Relaxed structures from a DFT study of P substituting for Al at the Σ7 (321)[-111] symmetric tilt grain boundary in CsCl-type NiAl

They can include metastable forms and reference structures, such as a clean host or a free molecule. Learned potentials proposed many of the starting structures, and made any amorphous part.

A periodic cell (Al101Ni102P), relaxed in r2SCAN with the first 30 atoms held:
204
Lattice="8.267 -6.1864 0 6.6136 6.1864 0 0 0 26.4882" pbc="T T T"
Ni 4.889 -1.065 0.619
Ni 9.85 -1.065 0.619
Al 2.415 -1.02 0.623
Al 7.375 -1.02 0.623
Al 12.336 -1.02 0.623
Ni 6.543 5.121 0.619
Al 7.396 -4.945 1.087
Al 4.09 1.241 1.087
Al 9.05 1.241 1.087
Ni 1.607 1.285 1.193
Ni 6.567 1.285 1.193
Ni 11.527 1.285 1.193
Al 2.444 1.019 24.663
Al 7.404 1.019 24.663
Al 12.364 1.019 24.663
Ni 3.351 -1.249 24.97
Al 5.839 -1.201 24.968
Ni 8.311 -1.249 24.97
Al 10.8 -1.201 24.968
Ni 13.272 -1.249 24.97
Al 7.493 4.985 24.968
Ni 8.145 -5.233 25.117
Ni 4.839 0.953 25.117
Ni 9.799 0.953 25.117
Ni 6.596 -3.211 26.038
Al 9.125 -3.242 26.006
Al 5.818 2.944 26.006
Al 10.779 2.944 26.006
Ni 3.29 2.975 26.038
Ni 8.25 2.975 26.038
Ni 6.429 -2.78 2.065
Ni 11.392 -2.782 2.071
Al 3.993 -2.743 2.135
Al 8.956 -2.744 2.134
Al 5.649 3.443 2.139
Ni 8.086 3.406 2.068
Al 0.767 -0.502 2.799
Ni 3.263 -0.468 2.776
Al 5.727 -0.499 2.794
Ni 8.223 -0.466 2.771
Al 10.688 -0.502 2.793
Ni 13.184 -0.469 2.772
Ni 8.143 -4.511 3.524
Ni 4.838 1.674 3.527
Ni 9.796 1.676 3.523
Al 12.288 1.674 3.548
Al 2.369 1.673 3.556
Al 7.328 1.677 3.554
Al 7.342 -2.281 4.307
Al 12.302 -2.285 4.32
Al 8.994 3.903 4.317
Ni 4.876 -2.29 4.353
Ni 9.836 -2.291 4.354
Ni 6.526 3.896 4.367
Ni 1.573 -0.079 5.079
Al 4.05 -0.077 5.092
Ni 6.532 -0.074 5.066
Al 9.009 -0.075 5.082
Ni 11.49 -0.073 5.062
Al 13.969 -0.079 5.088
Ni 6.524 -4.051 5.838
Al 9.002 -4.068 5.854
Ni 3.214 2.127 5.86
Al 5.693 2.118 5.862
Ni 8.178 2.131 5.855
Al 10.653 2.122 5.85
Ni 3.245 -1.86 6.607
Ni 8.202 -1.859 6.59
Al 5.716 -1.838 6.622
Al 10.675 -1.846 6.62
Ni 4.893 4.323 6.62
Al 7.371 4.341 6.638
Al 7.328 0.364 7.342
Al 12.29 0.368 7.33
Ni 8.146 -5.834 7.391
Al 2.37 0.359 7.354
Ni 4.837 0.35 7.405
Ni 9.794 0.353 7.383
Al 7.352 -3.613 8.115
Al 4.051 2.564 8.149
Al 9.009 2.572 8.139
Ni 4.873 -3.565 8.171
Ni 9.837 -3.584 8.188
Ni 6.536 2.598 8.196
Ni 6.609 -1.416 8.897
Al 9.043 -1.39 8.927
Ni 11.577 -1.417 8.877
Ni 8.265 4.764 8.923
Al 4.083 -1.384 8.97
Al 5.746 4.804 8.963
Al 8.969 -5.454 9.628
Al 5.657 0.739 9.642
Al 10.629 0.748 9.601
Ni 3.124 0.801 9.61
Ni 8.092 0.792 9.598
Ni 13.051 0.823 9.573
Ni 8.2 -3.174 10.37
Ni 9.867 3.021 10.414
Ni 4.912 3.052 10.414
Al 5.727 -3.028 10.477
Al 10.687 -3.005 10.503
Al 7.395 3.132 10.49
Al 12.393 -0.984 11.338
Al 2.519 -1.003 11.421
Al 7.486 -1.015 11.379
Al 7.374 -4.981 11.71
Al 4.077 1.24 11.738
Al 9.072 1.15 11.734
Ni 1.603 1.277 11.722
Ni 6.585 1.254 11.73
Ni 11.519 1.283 11.707
Ni 5.092 -0.913 11.937
Ni 6.726 5.239 11.869
Ni 10.249 -0.84 12.551
Al 9.036 -2.92 12.718
Ni 6.634 -2.95 12.775
Al 4.102 -2.916 12.767
Al 5.753 3.25 12.757
Ni 8.283 3.211 12.788
Ni 11.576 -2.939 12.863
Al 12.432 1.045 13.837
Ni 8.319 -5.115 13.851
Al 2.539 1.013 13.868
Al 7.51 1.023 13.872
Ni 5.037 1.059 13.876
Ni 9.952 1.196 13.918
Al 7.449 4.943 14.328
Ni 3.349 -1.272 14.448
Ni 13.16 -1.299 14.443
Al 5.869 -1.242 14.355
Ni 8.455 -1.273 14.486
P 10.841 -1.388 14.579
Ni 6.798 -3.399 15.311
Ni 8.43 2.811 15.332
Al 9.199 -3.493 15.396
Al 5.909 2.744 15.393
Ni 3.455 2.791 15.36
Al 10.892 2.76 15.412
Ni 11.573 0.366 15.937
Ni 1.684 0.454 16.018
Ni 6.665 0.471 16.03
Al 14.088 0.486 16.033
Al 4.194 0.497 16.053
Al 9.13 0.563 16.091
Ni 10.059 -1.669 16.705
Al 2.599 -1.665 16.819
Ni 5.095 -1.678 16.786
Al 7.557 -1.674 16.809
Ni 6.752 4.508 16.781
Al 12.547 -1.691 16.874
Al 5.876 -3.916 17.558
Ni 8.331 -3.908 17.616
Al 2.561 2.28 17.589
Ni 5.031 2.286 17.624
Al 7.525 2.297 17.588
Ni 9.996 2.313 17.641
Al 0.912 0.078 18.344
Ni 3.393 0.084 18.331
Al 5.873 0.08 18.346
Ni 8.346 0.089 18.337
Al 10.832 0.078 18.328
Ni 13.317 0.083 18.335
Al 4.232 -2.109 19.118
Ni 6.705 -2.13 19.104
Al 9.187 -2.116 19.098
Ni 11.659 -2.125 19.128
Al 5.884 4.068 19.125
Ni 8.36 4.065 19.126
Al 7.507 -4.338 19.89
Ni 9.976 -4.319 19.867
Al 4.199 1.849 19.896
Al 9.159 1.848 19.896
Ni 6.668 1.864 19.874
Ni 11.631 1.864 19.852
Al 2.595 -0.351 20.602
Al 7.552 -0.361 20.599
Ni 10.047 -0.351 20.642
Al 12.513 -0.355 20.6
Ni 5.089 -0.345 20.655
Ni 6.744 5.84 20.651
Al 5.871 -2.565 21.393
Ni 8.35 -2.602 21.439
Al 10.828 -2.564 21.402
Ni 5.046 3.584 21.449
Al 7.524 3.621 21.404
Ni 10.005 3.586 21.439
Ni 6.612 -4.762 22.162
Al 9.133 -4.794 22.222
Ni 3.306 1.423 22.172
Al 5.827 1.39 22.227
Ni 8.267 1.42 22.166
Al 10.788 1.391 22.215
Ni 1.837 -0.785 22.846
Ni 6.799 -0.788 22.845
Ni 11.759 -0.784 22.846
Al 4.26 -0.733 22.88
Al 9.221 -0.732 22.878
Al 5.913 5.458 22.881
Al 7.48 -3.129 23.731
Ni 4.995 -3.03 23.659
Ni 9.955 -3.031 23.663
Al 4.173 3.058 23.735
Al 9.135 3.056 23.732
Ni 6.649 3.157 23.663

A periodic cell (Al101Ni102P), relaxed in r2SCAN with the first 30 atoms held:
204
Lattice="8.267 -6.1864 0 6.6136 6.1864 0 0 0 26.4882" pbc="T T T"
Ni 4.889 -1.065 0.619
Ni 9.85 -1.065 0.619
Al 2.415 -1.02 0.623
Al 7.375 -1.02 0.623
Al 12.336 -1.02 0.623
Ni 6.543 5.121 0.619
Al 7.396 -4.945 1.087
Al 4.09 1.241 1.087
Al 9.05 1.241 1.087
Ni 1.607 1.285 1.193
Ni 6.567 1.285 1.193
Ni 11.527 1.285 1.193
Al 2.444 1.019 24.663
Al 7.404 1.019 24.663
Al 12.364 1.019 24.663
Ni 3.351 -1.249 24.97
Al 5.839 -1.201 24.968
Ni 8.311 -1.249 24.97
Al 10.8 -1.201 24.968
Ni 13.272 -1.249 24.97
Al 7.493 4.985 24.968
Ni 8.145 -5.233 25.117
Ni 4.839 0.953 25.117
Ni 9.799 0.953 25.117
Ni 6.596 -3.211 26.038
Al 9.125 -3.242 26.006
Al 5.818 2.944 26.006
Al 10.779 2.944 26.006
Ni 3.29 2.975 26.038
Ni 8.25 2.975 26.038
Ni 6.43 -2.788 2.072
Ni 11.388 -2.784 2.071
Al 3.994 -2.748 2.136
Al 8.955 -2.748 2.143
Al 5.647 3.44 2.136
Ni 8.084 3.405 2.067
Al 0.765 -0.504 2.799
Ni 3.26 -0.473 2.774
Al 5.725 -0.509 2.794
Ni 8.22 -0.476 2.774
Al 10.686 -0.51 2.803
Ni 13.182 -0.474 2.779
Ni 8.14 -4.52 3.534
Ni 4.837 1.666 3.522
Al 7.328 1.667 3.548
Ni 9.798 1.668 3.528
Al 2.364 1.667 3.557
Al 12.288 1.664 3.567
Al 7.337 -2.301 4.323
Al 12.299 -2.294 4.316
Al 8.994 3.899 4.316
Ni 4.87 -2.298 4.359
Ni 9.831 -2.312 4.38
Ni 6.54 3.883 4.351
Ni 1.566 -0.081 5.082
Al 4.042 -0.086 5.089
Ni 6.523 -0.088 5.065
Al 9.001 -0.092 5.079
Ni 11.486 -0.096 5.092
Al 13.964 -0.089 5.097
Ni 3.217 2.118 5.847
Al 5.695 2.109 5.848
Ni 8.174 2.123 5.843
Ni 6.529 -4.075 5.886
Al 9 -4.083 5.891
Al 10.657 2.115 5.856
Ni 3.233 -1.867 6.612
Al 5.707 -1.861 6.625
Ni 8.192 -1.876 6.605
Ni 4.878 4.312 6.597
Al 7.357 4.327 6.632
Al 10.666 -1.862 6.666
Al 7.317 0.357 7.342
Ni 9.771 0.369 7.348
Ni 8.114 -5.869 7.412
Ni 4.832 0.334 7.39
Al 12.265 0.321 7.372
Al 2.355 0.353 7.358
Al 4.069 2.546 8.09
Al 9 2.562 8.14
Ni 4.883 -3.596 8.19
Al 7.365 -3.645 8.183
Ni 6.521 2.589 8.196
Ni 9.864 -3.588 8.301
Ni 6.571 -1.437 8.879
Al 9.003 -1.357 8.902
Ni 8.25 4.745 8.905
Al 4.067 -1.395 8.973
Al 5.699 4.753 8.955
Ni 11.514 -1.524 9.075
Al 5.653 0.716 9.633
Al 10.599 0.75 9.579
Ni 13.02 0.735 9.617
Ni 3.106 0.847 9.607
Ni 8.07 0.793 9.609
Al 8.923 -5.542 9.656
P 10.732 -3.155 10.434
Ni 8.357 -3.108 10.436
Ni 4.806 2.975 10.406
Ni 9.855 3.013 10.416
Al 5.742 -3.073 10.484
Al 7.362 3.149 10.504
Ni 10.045 -1.118 11.267
Al 7.424 -1.016 11.339
Al 2.506 -1.012 11.409
Al 12.527 -0.981 11.506
Al 7.393 -4.924 11.716
Al 9.051 1.139 11.746
Ni 6.572 1.25 11.733
Ni 11.489 1.204 11.702
Ni 1.633 1.371 11.677
Al 4.106 1.145 11.758
Ni 5.079 -0.981 11.94
Ni 6.769 5.31 12.02
Ni 11.509 -2.939 12.633
Al 4.094 -2.969 12.755
Ni 6.643 -2.936 12.796
Al 9.037 -2.823 12.799
Al 5.728 3.24 12.754
Ni 8.272 3.21 12.799
Al 2.525 1.044 13.845
Ni 8.336 -5.075 13.858
Al 7.5 1.04 13.888
Ni 5.039 1.052 13.886
Ni 9.977 1.122 13.902
Al 12.457 1.072 13.854
Al 10.776 -1.201 14.275
Ni 3.359 -1.26 14.408
Al 5.84 -1.235 14.36
Ni 13.26 -1.248 14.367
Al 7.484 4.954 14.371
Ni 8.316 -1.242 14.546
Ni 3.491 2.824 15.238
Ni 6.795 -3.386 15.332
Ni 8.443 2.813 15.341
Al 9.231 -3.413 15.386
Al 5.925 2.767 15.378
Al 10.885 2.785 15.395
Ni 1.695 0.501 16.01
Al 4.183 0.532 16.041
Ni 6.65 0.493 16.049
Ni 11.619 0.496 16.003
Al 14.11 0.519 16.029
Al 9.152 0.536 16.067
Al 7.544 -1.655 16.837
Al 12.508 -1.653 16.77
Al 2.59 -1.639 16.802
Ni 5.08 -1.646 16.792
Ni 10.05 -1.647 16.768
Ni 6.732 4.532 16.78
Al 2.581 2.317 17.543
Al 5.88 -3.881 17.57
Ni 8.347 -3.877 17.608
Ni 5.045 2.317 17.602
Al 7.532 2.313 17.577
Ni 9.999 2.328 17.616
Al 0.909 0.1 18.333
Ni 3.383 0.112 18.314
Ni 8.343 0.109 18.334
Al 10.832 0.103 18.331
Ni 13.309 0.092 18.305
Al 5.865 0.104 18.352
Al 4.222 -2.089 19.114
Ni 6.698 -2.11 19.119
Al 9.186 -2.095 19.103
Ni 11.661 -2.108 19.084
Al 5.875 4.089 19.106
Ni 8.354 4.083 19.112
Ni 9.978 -4.301 19.844
Al 7.506 -4.326 19.879
Al 4.2 1.87 19.878
Ni 6.674 1.885 19.869
Al 9.161 1.87 19.889
Ni 11.629 1.885 19.853
Al 2.59 -0.335 20.593
Al 7.55 -0.341 20.601
Ni 10.042 -0.328 20.642
Al 12.509 -0.343 20.586
Ni 6.737 5.853 20.646
Ni 5.083 -0.327 20.654
Al 5.868 -2.551 21.398
Ni 8.352 -2.588 21.435
Al 10.831 -2.548 21.384
Ni 5.046 3.599 21.436
Al 7.524 3.64 21.398
Ni 10.003 3.604 21.441
Ni 6.614 -4.753 22.153
Al 9.137 -4.782 22.207
Ni 3.309 1.439 22.154
Al 5.828 1.404 22.218
Ni 8.267 1.436 22.162
Al 10.789 1.403 22.212
Ni 1.838 -0.77 22.846
Ni 6.799 -0.775 22.848
Ni 11.759 -0.776 22.842
Al 4.259 -0.716 22.883
Al 9.222 -0.72 22.878
Al 5.913 5.469 22.88
Al 7.482 -3.127 23.729
Ni 4.997 -3.025 23.659
Ni 9.957 -3.024 23.654
Al 4.173 3.063 23.729
Al 9.134 3.062 23.732
Ni 6.649 3.162 23.659

A periodic cell (Al101Ni102P), relaxed in r2SCAN with the first 30 atoms held:
204
Lattice="8.267 -6.1864 0 6.6136 6.1864 0 0 0 26.4882" pbc="T T T"
Ni 4.889 -1.065 0.619
Ni 9.85 -1.065 0.619
Al 2.415 -1.02 0.623
Al 7.375 -1.02 0.623
Al 12.336 -1.02 0.623
Ni 6.543 5.121 0.619
Al 7.396 -4.945 1.087
Al 4.09 1.241 1.087
Al 9.05 1.241 1.087
Ni 1.607 1.285 1.193
Ni 6.567 1.285 1.193
Ni 11.527 1.285 1.193
Al 2.444 1.019 24.663
Al 7.404 1.019 24.663
Al 12.364 1.019 24.663
Ni 3.351 -1.249 24.97
Al 5.839 -1.201 24.968
Ni 8.311 -1.249 24.97
Al 10.8 -1.201 24.968
Ni 13.272 -1.249 24.97
Al 7.493 4.985 24.968
Ni 8.145 -5.233 25.117
Ni 4.839 0.953 25.117
Ni 9.799 0.953 25.117
Ni 6.596 -3.211 26.038
Al 9.125 -3.242 26.006
Al 5.818 2.944 26.006
Al 10.779 2.944 26.006
Ni 3.29 2.975 26.038
Ni 8.25 2.975 26.038
Ni 6.432 -2.785 2.068
Ni 11.392 -2.784 2.069
Al 3.997 -2.748 2.139
Al 8.956 -2.748 2.134
Al 5.651 3.439 2.138
Ni 8.087 3.402 2.073
Al 0.768 -0.509 2.796
Ni 3.263 -0.477 2.779
Al 5.728 -0.508 2.796
Ni 8.223 -0.476 2.776
Al 10.689 -0.505 2.795
Ni 13.183 -0.473 2.77
Ni 8.145 -4.519 3.523
Ni 4.837 1.664 3.522
Ni 9.799 1.667 3.531
Al 2.371 1.665 3.553
Al 7.33 1.664 3.555
Al 12.29 1.666 3.557
Al 7.346 -2.297 4.317
Al 12.305 -2.296 4.315
Al 9.002 3.89 4.322
Ni 4.886 -2.304 4.361
Ni 9.843 -2.302 4.353
Ni 6.535 3.879 4.361
Ni 1.579 -0.092 5.07
Al 4.055 -0.09 5.095
Ni 6.538 -0.099 5.072
Al 9.012 -0.093 5.088
Ni 11.491 -0.092 5.072
Al 13.968 -0.092 5.077
Al 9.006 -4.076 5.847
Al 5.692 2.095 5.849
Ni 6.529 -4.066 5.86
Ni 3.217 2.117 5.858
Ni 8.184 2.11 5.856
Al 10.659 2.109 5.861
Ni 3.246 -1.867 6.618
Al 5.721 -1.856 6.646
Ni 8.208 -1.881 6.604
Al 10.683 -1.857 6.638
Ni 4.898 4.302 6.597
Al 7.381 4.326 6.625
Ni 8.144 -5.834 7.35
Al 2.37 0.344 7.35
Al 7.327 0.33 7.35
Al 12.29 0.346 7.345
Ni 4.833 0.337 7.409
Ni 9.79 0.336 7.385
Al 9.009 2.557 8.143
Ni 4.88 -3.587 8.186
Al 7.347 -3.637 8.154
Ni 9.828 -3.596 8.172
Al 4.046 2.548 8.161
Ni 6.527 2.559 8.151
Al 5.775 4.758 8.865
Ni 8.248 4.751 8.942
Al 4.095 -1.405 8.991
Ni 6.604 -1.44 8.953
Al 9.048 -1.408 8.958
Ni 11.581 -1.425 8.965
Al 8.951 -5.438 9.582
Ni 3.107 0.742 9.612
Al 5.649 0.746 9.639
Ni 13.04 0.689 9.633
Ni 8.076 0.75 9.604
Al 10.597 0.773 9.594
Ni 8.229 -3.161 10.429
Al 7.42 3.026 10.431
Ni 9.89 3.023 10.43
Al 5.75 -3.119 10.484
Al 10.682 -3.142 10.461
Ni 4.928 3.143 10.484
P 12.334 -1.023 11.123
Ni 6.52 5.159 11.27
Al 2.458 -1.036 11.434
Al 7.493 -1.029 11.436
Ni 5.062 -0.973 11.734
Ni 1.549 1.184 11.717
Al 4.065 1.224 11.727
Ni 6.557 1.24 11.745
Al 9.058 1.172 11.738
Ni 11.56 1.159 11.739
Al 7.392 -5.011 11.76
Ni 10.17 -0.984 11.813
Al 4.116 -2.964 12.744
Ni 6.646 -2.976 12.787
Al 9.106 -2.938 12.759
Ni 11.685 -2.858 12.758
Ni 8.279 3.226 12.77
Al 5.815 3.316 12.789
Ni 8.329 -5.074 13.898
Al 7.507 1.049 13.875
Ni 10.012 1.049 13.877
Al 12.476 1.044 13.921
Al 2.535 1.085 13.86
Ni 5.023 1.103 13.86
Al 5.816 -1.213 14.285
Al 7.468 4.987 14.318
Ni 3.331 -1.262 14.386
Ni 8.311 -1.263 14.429
Al 10.797 -1.232 14.373
Ni 13.29 -1.269 14.585
Ni 6.777 -3.355 15.336
Ni 3.482 2.817 15.313
Ni 8.445 2.81 15.297
Al 9.217 -3.4 15.398
Al 5.921 2.766 15.397
Al 10.876 2.771 15.374
Ni 1.694 0.513 16.017
Al 4.18 0.523 16.024
Ni 6.642 0.489 16.013
Al 9.141 0.529 16.047
Ni 11.606 0.494 16.06
Al 14.111 0.542 16.073
Al 2.582 -1.643 16.782
Ni 5.075 -1.645 16.759
Al 7.541 -1.638 16.811
Ni 10.029 -1.644 16.798
Ni 6.73 4.538 16.793
Al 12.495 -1.657 16.851
Al 5.872 -3.865 17.574
Ni 8.34 -3.855 17.621
Al 2.569 2.313 17.571
Ni 5.033 2.308 17.617
Al 7.532 2.309 17.559
Ni 9.996 2.322 17.601
Al 0.905 0.109 18.34
Ni 3.385 0.102 18.304
Al 5.862 0.097 18.336
Ni 8.338 0.108 18.324
Ni 13.296 0.114 18.334
Al 10.818 0.106 18.358
Al 4.217 -2.092 19.101
Ni 6.696 -2.105 19.118
Al 9.178 -2.09 19.121
Ni 11.653 -2.111 19.128
Al 5.872 4.093 19.114
Ni 8.344 4.084 19.087
Al 7.505 -4.315 19.892
Ni 9.974 -4.299 19.861
Al 4.195 1.861 19.886
Ni 6.668 1.882 19.852
Al 9.158 1.873 19.88
Ni 11.63 1.891 19.862
Al 2.587 -0.341 20.588
Ni 5.081 -0.333 20.646
Al 7.547 -0.336 20.598
Al 12.507 -0.337 20.603
Ni 6.733 5.861 20.648
Ni 10.039 -0.327 20.657
Ni 8.348 -2.583 21.449
Al 5.867 -2.547 21.4
Al 10.826 -2.549 21.404
Ni 5.042 3.599 21.438
Al 7.522 3.64 21.388
Ni 10.004 3.602 21.437
Al 9.133 -4.783 22.218
Ni 6.613 -4.75 22.163
Ni 3.304 1.434 22.158
Al 5.827 1.404 22.212
Ni 8.266 1.44 22.155
Al 10.787 1.407 22.216
Ni 1.838 -0.775 22.843
Ni 6.796 -0.771 22.847
Ni 11.757 -0.77 22.849
Al 4.258 -0.718 22.88
Al 9.219 -0.713 22.886
Al 5.913 5.467 22.881
Al 7.48 -3.125 23.734
Ni 4.996 -3.025 23.662
Ni 9.954 -3.026 23.662
Al 4.174 3.061 23.73
Al 9.133 3.063 23.73
Ni 6.649 3.162 23.655

A slab (Al101Ni102P), relaxed in r2SCAN with the first 30 atoms held:
204
Lattice="8.267 -6.1864 0 6.6136 6.1864 0 0 0 38.38" pbc="T T F"
Al 2.469 1.008 17.353
Al 7.429 1.008 17.353
Al 12.389 1.008 17.353
Ni 3.372 -1.266 17.664
Ni 8.333 -1.266 17.664
Ni 13.293 -1.266 17.664
Al 5.861 -1.213 17.665
Al 10.822 -1.213 17.665
Al 7.515 4.973 17.665
Ni 8.164 -5.253 17.869
Ni 4.858 0.933 17.869
Ni 9.818 0.933 17.869
Al 9.157 -3.253 18.703
Ni 6.627 -3.219 18.742
Al 5.85 2.933 18.703
Al 10.81 2.933 18.703
Ni 3.32 2.967 18.742
Ni 8.281 2.967 18.742
Ni 4.914 -1.077 19.807
Ni 9.875 -1.077 19.807
Al 2.439 -1.022 19.806
Al 7.399 -1.022 19.806
Al 12.36 -1.022 19.806
Ni 6.568 5.109 19.807
Al 7.417 -4.951 20.29
Al 4.11 1.235 20.29
Al 9.071 1.235 20.29
Ni 1.628 1.28 20.394
Ni 6.588 1.28 20.394
Ni 11.548 1.28 20.394
Al 2.547 0.943 6.488
Al 7.507 0.943 6.488
Al 12.468 0.943 6.488
Ni 8.288 -5.304 6.647
Ni 4.981 0.883 6.647
Ni 9.942 0.883 6.647
Al 5.889 -1.258 7.115
Al 10.849 -1.258 7.115
Al 7.543 4.929 7.115
Ni 3.404 -1.18 7.312
Ni 8.364 -1.18 7.312
Ni 13.324 -1.18 7.312
Al 9.19 -3.422 7.821
Al 5.883 2.764 7.821
Al 10.843 2.764 7.821
Ni 6.741 -3.414 7.938
Ni 3.434 2.773 7.938
Ni 8.394 2.773 7.938
Al 4.209 0.54 8.791
Al 9.169 0.54 8.791
Al 14.13 0.54 8.791
Ni 1.721 0.553 8.776
Ni 6.681 0.553 8.776
Ni 11.641 0.553 8.776
Al 2.572 -1.677 9.488
Ni 5.06 -1.708 9.464
Al 7.532 -1.677 9.488
Ni 10.02 -1.709 9.463
Al 12.492 -1.677 9.488
Ni 6.714 4.478 9.464
Al 5.896 -3.881 10.235
Al 2.589 2.306 10.235
Al 7.55 2.306 10.235
Ni 8.391 -3.879 10.258
Ni 5.084 2.307 10.258
Ni 10.045 2.307 10.258
Al 0.908 0.08 11.031
Ni 3.385 0.081 11.032
Al 5.868 0.08 11.031
Ni 8.346 0.08 11.032
Al 10.828 0.08 11.031
Ni 13.306 0.08 11.032
Al 4.229 -2.114 11.799
Ni 6.705 -2.129 11.773
Al 9.189 -2.115 11.799
Ni 11.665 -2.129 11.773
Al 5.882 4.072 11.799
Ni 8.359 4.057 11.773
Ni 9.999 -4.316 12.544
Ni 6.693 1.87 12.545
Ni 11.653 1.87 12.544
Al 7.527 -4.331 12.554
Al 4.221 1.856 12.554
Al 9.181 1.856 12.554
Al 2.592 -0.36 13.29
Al 7.552 -0.36 13.29
Al 12.512 -0.36 13.29
Ni 5.08 -0.337 13.335
Ni 10.04 -0.337 13.335
Ni 6.733 5.85 13.336
Al 5.885 -2.558 14.078
Ni 8.365 -2.602 14.127
Al 10.845 -2.558 14.078
Ni 5.058 3.584 14.128
Al 7.538 3.629 14.079
Ni 10.018 3.585 14.127
Ni 6.634 -4.76 14.834
Ni 3.328 1.426 14.835
Ni 8.287 1.426 14.834
Al 9.157 -4.796 14.897
Al 5.85 1.39 14.897
Al 10.81 1.39 14.897
Ni 1.855 -0.791 15.54
Ni 6.815 -0.791 15.54
Ni 11.775 -0.791 15.54
Al 4.277 -0.73 15.575
Al 9.237 -0.73 15.574
Al 5.931 5.457 15.575
Ni 5.027 -3.039 16.346
Ni 9.987 -3.038 16.346
Ni 6.68 3.148 16.347
Al 7.508 -3.149 16.428
Al 4.202 3.037 16.428
Al 9.162 3.037 16.428
Al 4.008 -2.751 21.327
Ni 6.447 -2.782 21.26
Al 8.968 -2.751 21.329
Ni 11.406 -2.781 21.261
Al 5.661 3.436 21.325
Ni 8.098 3.406 21.26
Al 0.785 -0.501 21.992
Ni 3.281 -0.478 21.966
Al 5.746 -0.505 21.991
Ni 8.241 -0.48 21.97
Al 10.705 -0.503 21.993
Ni 13.202 -0.478 21.967
Ni 8.153 -4.515 22.734
Ni 4.847 1.67 22.723
Ni 9.808 1.669 22.726
Al 2.381 1.669 22.752
Al 7.343 1.668 22.752
Al 12.303 1.667 22.753
Ni 4.891 -2.289 23.544
Al 7.354 -2.289 23.519
Ni 9.85 -2.289 23.548
Al 12.313 -2.289 23.512
Ni 6.543 3.9 23.538
Al 9.006 3.897 23.514
Ni 1.591 -0.085 24.285
Al 4.06 -0.082 24.288
Ni 6.548 -0.088 24.282
Al 9.02 -0.082 24.296
Ni 11.51 -0.092 24.286
Al 13.982 -0.081 24.296
Al 9.003 -4.068 25.045
Al 5.693 2.117 25.031
Al 10.653 2.114 25.032
Ni 6.526 -4.065 25.057
Ni 3.219 2.122 25.056
Ni 8.173 2.122 25.058
Ni 3.229 -1.851 25.811
Ni 8.195 -1.853 25.823
Al 5.714 -1.846 25.83
Al 10.671 -1.85 25.839
Ni 4.879 4.332 25.804
Al 7.362 4.342 25.824
Ni 8.177 -5.822 26.611
Al 2.393 0.36 26.584
Ni 4.866 0.359 26.59
Al 7.355 0.354 26.587
Ni 9.83 0.359 26.604
Al 12.317 0.354 26.589
Ni 4.856 -3.624 27.307
Al 7.341 -3.625 27.349
Ni 9.812 -3.624 27.349
Al 4.034 2.566 27.35
Ni 6.499 2.562 27.311
Al 8.999 2.562 27.334
Al 4.061 -1.407 28.131
Ni 6.553 -1.404 28.135
Al 9.023 -1.4 28.149
Ni 11.511 -1.401 28.142
Al 5.713 4.785 28.12
Ni 8.208 4.79 28.12
Al 8.994 -5.395 28.91
Ni 3.212 0.766 28.888
Al 5.69 0.793 28.87
Ni 8.183 0.774 28.908
Al 10.655 0.813 28.882
Ni 13.145 0.765 28.911
Al 7.348 3.014 29.53
Al 5.675 -3.173 29.577
Al 10.654 -3.164 29.61
Ni 8.152 -3.145 29.611
Ni 4.883 3.038 29.621
Ni 9.796 3.037 29.606
Ni 4.894 -0.952 30.434
Al 2.372 -0.953 30.549
Ni 9.873 -0.921 30.451
Al 12.311 -0.935 30.543
Ni 6.516 5.193 30.467
Al 7.348 -0.921 30.57
Ni 6.487 1.372 31.043
Ni 1.586 1.301 31.069
Ni 11.487 1.3 31.063
Al 4.041 1.183 31.223
Al 9.003 1.245 31.248
Al 7.372 -4.956 31.254
Ni 6.454 -2.823 31.724
Ni 7.978 3.372 31.725
Ni 11.524 -2.842 31.757
P 5.649 3.389 31.762
Al 3.996 -2.768 31.888
Al 9.029 -2.757 31.878
